Relaxed surfaces of AlCu4Si (Amm2)

Miller indices refer to the conventional cell with roughly a = 4.2 Å, b = 7.8 Å, c = 4.5 Å. A slab's termination, or an adsorbate's site, needn't be the most stable one. Unless it was free, the lattice is the bulk crystal's, which may come from another functional.

A (100) slab (4 Al, 16 Cu and 4 Si atoms), relaxed in r2SCAN with the first 12 atoms held:
24
Lattice="4.4717 0 0 -2.2093 3.8878 0 0 0 28.6522" pbc="T T F"
Cu 2.205 1.272 11.216
Cu 0.016 2.546 11.216
Al 2.246 3.859 11.216
Cu 3.001 0.055 13.29
Si 0.824 1.416 13.29
Cu -1.435 2.636 13.29
Cu 2.205 1.272 15.363
Cu 0.016 2.546 15.363
Al 2.246 3.859 15.363
Cu 3.001 0.055 17.436
Si 0.824 1.416 17.436
Cu -1.435 2.636 17.436
Al 0.004 0.006 6.882
Cu 2.23 1.301 7.064
Cu 0.029 2.581 7.064
Cu 3.027 0.064 9.132
Si 0.808 1.388 9.11
Cu -1.44 2.663 9.132
Cu 2.194 1.27 19.516
Cu 0.02 2.535 19.516
Al 2.248 3.863 19.539
Cu 3.004 0.044 21.628
Si 0.794 1.364 21.646
Cu -1.446 2.633 21.628

A (001) slab (5 Al, 20 Cu and 5 Si atoms), relaxed in r2SCAN with the first 12 atoms held:
30
Lattice="4.1463 0 0 0 7.7298 0 0 0 23.7955" pbc="T T F"
Al 0 0 9.978
Cu 0 2.599 9.971
Cu 0 5.131 9.971
Cu 2.073 2.566 11.568
Cu 2.073 5.164 11.568
Si 2.073 0 11.65
Cu 0 1.266 12.22
Al 0 3.865 12.227
Cu 0 6.464 12.22
Cu 2.073 1.299 13.817
Cu 2.073 6.431 13.817
Si 2.073 3.865 13.899
Si 2.073 0 7.306
Cu 2.073 2.556 7.339
Cu 2.073 5.173 7.339
Al 0 3.865 7.531
Cu 0 1.244 7.693
Cu 0 6.486 7.693
Cu 2.073 1.27 9.441
Cu 2.073 6.459 9.441
Si 2.073 3.865 9.46
Al 0 0 14.415
Cu 0 2.599 14.407
Cu 0 5.13 14.407
Cu 2.073 2.552 16.077
Cu 2.073 5.178 16.077
Si 2.073 0 16.212
Cu 0 1.266 16.565
Cu 0 6.463 16.565
Al 0 3.865 16.672

A (102) slab (6 Al, 24 Cu and 6 Si atoms), relaxed in r2SCAN with the first 12 atoms held:
36
Lattice="6.0982 0 0 1.1992 5.9791 0 0 0 24.5124" pbc="T T F"
Al 1.647 1.349 11.03
Cu 6.095 3.357 11.024
Cu 4.49 5.316 11.024
Cu 5.269 1 11.439
Cu 2.016 4.969 11.439
Si 3.673 3.009 11.512
Cu 3.276 1.047 13.001
Cu 1.671 3.006 13.001
Al 6.125 5.018 13.007
Cu 5.295 2.659 13.416
Cu 3.649 4.669 13.416
Si 0.854 0.699 13.489
Al 0.045 0.037 7.015
Cu 4.468 2.012 7.182
Cu 2.852 3.985 7.182
Si 2.082 1.706 7.513
Cu 6.504 3.651 7.489
Cu 4.859 5.659 7.489
Cu 6.164 1.684 9.038
Al 4.523 3.706 9.018
Cu 2.863 5.713 9.038
Cu 3.657 1.333 9.51
Cu 2.026 3.324 9.51
Si 6.556 5.372 9.558
Cu 4.934 0.669 14.939
Al 3.275 2.683 14.949
Cu 1.626 4.706 14.939
Cu 2.415 0.324 15.394
Cu 0.792 2.304 15.394
Si 5.312 4.352 15.557
Cu 4.88 2.36 16.918
Cu 3.273 4.321 16.918
Al 0.468 0.384 17.148
Cu 4.052 0.065 17.278
Cu 0.861 3.96 17.278
Si 2.495 2.044 17.367
